Relaxed surfaces of GeF4 (I-43m)

Miller indices refer to the conventional cell with roughly a = 5.4 Å. A slab's termination, or an adsorbate's site, needn't be the most stable one. Unless it was free, the lattice is the bulk crystal's, which may come from another functional.

A (110) slab (16 F and 4 Ge atoms), relaxed in r2SCAN:
20
Lattice="4.6671 0 0 -1.5557 4.4002 0 0 0 28.0937" pbc="T T F"
F 2.564 3.626 6.921
F 1.688 0.023 8.307
F -0.541 1.599 8.307
Ge 3.105 4.392 8.321
F 2.546 3.6 9.706
F 0.987 1.396 10.761
Ge 1.55 2.192 12.142
F 3.241 2.193 12.141
F 0.987 3.787 12.141
F 0.986 1.395 13.523
F 2.542 3.595 14.57
F 4.098 1.586 15.953
F 0.13 4.393 15.953
Ge 3.105 4.392 15.951
F 2.543 3.596 17.333
F 0.99 1.4 18.388
Ge 1.55 2.191 19.773
F 3.244 2.223 19.787
F 1.015 3.799 19.787
F 1.008 1.426 21.172

A (321) slab (32 F and 8 Ge atoms), relaxed in r2SCAN with the first 15 atoms held:
40
Lattice="4.6671 0 0 -1.5557 11.6418 0 0 0 26.5916" pbc="T T F"
F 2.548 0.458 11.271
F 2.548 3.17 11.793
F 0.135 1.663 12.315
Ge 3.111 1.663 12.315
F 0.992 5.52 12.44
F 2.548 7.942 12.711
F 2.548 10.654 13.233
F 0.135 9.147 13.755
Ge 3.111 9.147 13.755
F 2.548 1.362 13.88
F 4.103 3.784 14.152
F -0.564 6.496 14.673
Ge 0 4.989 15.195
F 1.691 4.989 15.195
F 2.548 8.846 15.321
F 4.044 1.277 6.946
F 4.051 3.989 7.466
Ge -0.075 2.481 7.992
F 1.621 2.486 7.957
F -0.556 8.764 8.371
F -0.559 11.468 8.893
Ge -0.015 9.959 9.429
F 1.679 9.987 9.406
F 4.069 2.188 9.576
F 1.034 4.626 9.807
F 1.04 7.319 10.327
Ge 1.573 5.812 10.881
F 3.266 5.821 10.862
F -0.563 9.664 11.003
F -0.546 11.265 15.597
F 1.019 2.353 16.141
Ge 1.564 0.831 16.642
F 3.258 0.871 16.645
F -0.563 4.706 16.76
F 1.096 7.106 17.045
F 1.104 9.86 17.566
Ge 1.648 8.338 18.061
F 3.344 8.34 18.061
F 1.029 0.546 18.216
F 1.146 8.042 19.642

A (211) slab (24 F and 6 Ge atoms), relaxed in r2SCAN with the first 13 atoms held:
30
Lattice="4.6671 0 0 0 7.6214 0 0 0 27.2921" pbc="T T F"
F 2.548 2.43 11.35
F 2.548 5.191 11.35
F 0.992 0 11.542
F 0.135 3.811 12.147
Ge 3.111 3.811 12.147
F 4.103 1.381 13.55
F 4.103 6.241 13.55
F 2.548 3.811 13.742
Ge 0 0 14.348
F 1.691 0 14.348
F 0.992 2.43 15.75
F 0.992 5.191 15.75
F 4.103 0 15.942
F 4.036 2.428 6.947
F 4.036 5.193 6.947
F 1.611 3.811 7.706
Ge 4.583 3.811 7.744
F 1.024 1.373 9.128
F 1.024 6.248 9.128
F 4.061 3.811 9.356
F 3.257 0 9.929
Ge 1.564 0 9.952
F 3.244 3.811 16.531
Ge 1.552 3.811 16.553
F 2.65 1.403 17.96
F 2.65 6.219 17.96
F 0.996 3.811 18.145
F 0.229 0 18.722
Ge 3.2 0 18.724
F 2.7 0 20.334

A (310) slab (24 F and 6 Ge atoms), relaxed in r2SCAN:
30
Lattice="5.3891 0 0 -2.6946 8.521 0 0 0 24.891" pbc="T T F"
F 4.372 2.964 6.973
F 0.898 4.795 7.647
Ge -0.005 3.488 8.217
F -0.948 7.85 8.596
F 1.038 2.233 8.665
F 3.722 1.155 9.187
F -0.954 3.985 9.529
Ge -0.002 8.497 9.833
F 1.743 4.493 10.375
F 0.971 7.266 10.473
F 1.715 0.648 11.037
F -1.716 6.358 11.036
Ge 2.688 5.118 11.63
F 4.382 1.082 12.045
F 3.655 3.889 12.274
F 0.96 2.928 12.617
F 1.688 5.735 12.846
Ge -0.007 1.699 13.261
F 0.978 0.458 13.855
F -0.98 6.169 13.854
F 0.971 8.071 14.418
F 4.437 2.324 14.516
Ge -0.002 6.841 15.058
F 1.74 2.832 15.362
F 1.028 5.662 15.704
F 3.733 4.584 16.226
F -0.948 7.487 16.295
Ge 2.689 3.328 16.674
F 3.592 2.021 17.244
F 1.677 3.853 17.918
